Relaxed structures: Si0.75Ge0.25/Si0.9375Ge0.0625 on Si(110)

Each layer is strained to the substrate's lattice, and an alloy is one quasirandom cell.

A superlattice of the two layers (Ge20Si108), relaxed in r2SCAN:
128
Lattice="7.682 0 0 0 10.864 0 0 0 30.9796" pbc="T T T"
Si 0.004 0.007 0.976
Si 3.837 0.019 0.972
Ge 1.927 4.007 0.987
Si 5.755 4.02 0.983
Ge 3.861 5.447 0.974
Ge 7.662 5.419 1.002
Si 1.928 9.514 0.981
Si 5.754 9.533 0.962
Si 3.846 1.33 2.928
Si 7.677 1.338 2.927
Si 5.758 2.695 2.922
Si 0.022 6.813 2.919
Si 3.818 6.79 2.939
Si 1.923 8.163 2.916
Ge 5.759 8.17 2.929
Si 1.925 2.67 2.957
Si 5.746 4.072 4.828
Si 3.833 5.414 4.836
Si 3.838 10.832 4.842
Si 0.004 0.003 4.863
Si 1.935 4.043 4.864
Ge 0.007 5.447 4.864
Si 1.912 9.498 4.856
Si 5.771 9.526 4.889
Si 0.023 1.328 6.804
Ge 3.816 1.318 6.805
Si 1.9 2.703 6.786
Ge 5.782 2.729 6.803
Ge 3.844 6.806 6.781
Si 7.679 6.828 6.814
Si 1.9 8.183 6.809
Si 5.782 8.19 6.81
Si 5.765 9.525 8.744
Si 0.008 0.008 8.76
Ge 1.913 4.015 8.768
Si 5.768 4.047 8.788
Ge 3.858 5.436 8.788
Ge 7.664 5.463 8.769
Si 1.917 9.499 8.766
Si 3.834 10.846 8.78
Si 3.845 1.329 10.708
Si 7.678 1.335 10.711
Si 1.92 2.669 10.737
Si 5.762 2.693 10.704
Si 0.024 6.816 10.716
Si 3.816 6.797 10.737
Si 1.919 8.165 10.707
Ge 5.762 8.172 10.718
Si 1.936 4.038 12.648
Si 5.744 4.068 12.61
Ge 0.007 5.438 12.65
Si 3.832 5.412 12.628
Si 1.913 9.502 12.643
Si 3.836 10.844 12.634
Si 0.006 0.008 12.652
Si 5.769 9.529 12.68
Si 0.025 1.343 14.589
Ge 3.813 1.33 14.599
Si 1.9 2.733 14.597
Ge 5.782 2.738 14.589
Si 0 6.808 14.612
Ge 3.841 6.783 14.589
Si 1.901 8.173 14.588
Si 5.781 8.173 14.593
Si 0.004 0.005 16.528
Si 1.912 4.079 16.522
Si 0.005 5.451 16.529
Si 1.914 9.497 16.534
Si 5.769 9.504 16.526
Si 5.769 4.098 16.554
Si 3.835 5.42 16.551
Si 3.838 10.835 16.557
Si 0.005 1.365 18.45
Si 3.836 1.367 18.446
Si 1.92 2.724 18.441
Si 5.764 8.128 18.428
Si 5.762 2.716 18.455
Si 0.006 6.787 18.455
Si 3.836 6.788 18.458
Si 1.918 8.149 18.461
Si 0.024 0.024 20.379
Si 3.817 0.036 20.378
Si 1.925 4.069 20.373
Si 5.757 4.067 20.381
Si -0.001 5.41 20.354
Si 3.842 5.435 20.383
Si 1.926 9.518 20.378
Ge 5.756 9.516 20.371
Si 0.004 1.363 22.31
Si 3.838 1.366 22.314
Si 1.92 2.724 22.306
Si 5.762 2.718 22.311
Ge 0.003 6.787 22.303
Si 3.837 6.788 22.31
Si 1.945 8.174 22.307
Si 5.737 8.154 22.325
Si 0.001 0.004 24.235
Si 3.84 0.009 24.238
Si 1.924 4.071 24.23
Si 5.759 4.07 24.238
Si 0.004 5.411 24.25
Si 3.838 5.43 24.23
Si 1.924 9.512 24.239
Si 5.758 9.512 24.234
Si 0.004 6.783 26.149
Si 5.761 8.126 26.13
Si 0.004 1.368 26.157
Si 3.837 1.369 26.155
Si 1.924 2.725 26.151
Si 5.758 2.717 26.163
Si 3.837 6.783 26.151
Si 1.922 8.148 26.16
Si 0.022 0.019 28.081
Si 3.819 0.025 28.074
Si 1.924 4.074 28.079
Si 5.758 4.071 28.09
Si 3.843 5.438 28.083
Si 7.681 5.418 28.058
Si 1.925 9.515 28.081
Ge 5.758 9.513 28.07
Si 0.002 1.349 30.015
Si 3.84 1.354 30.009
Si 1.92 2.694 29.984
Si 5.762 2.708 30.014
Ge 0.001 6.809 29.993
Si 3.84 6.809 29.994
Si 1.945 8.184 30.018
Si 5.737 8.171 30.033
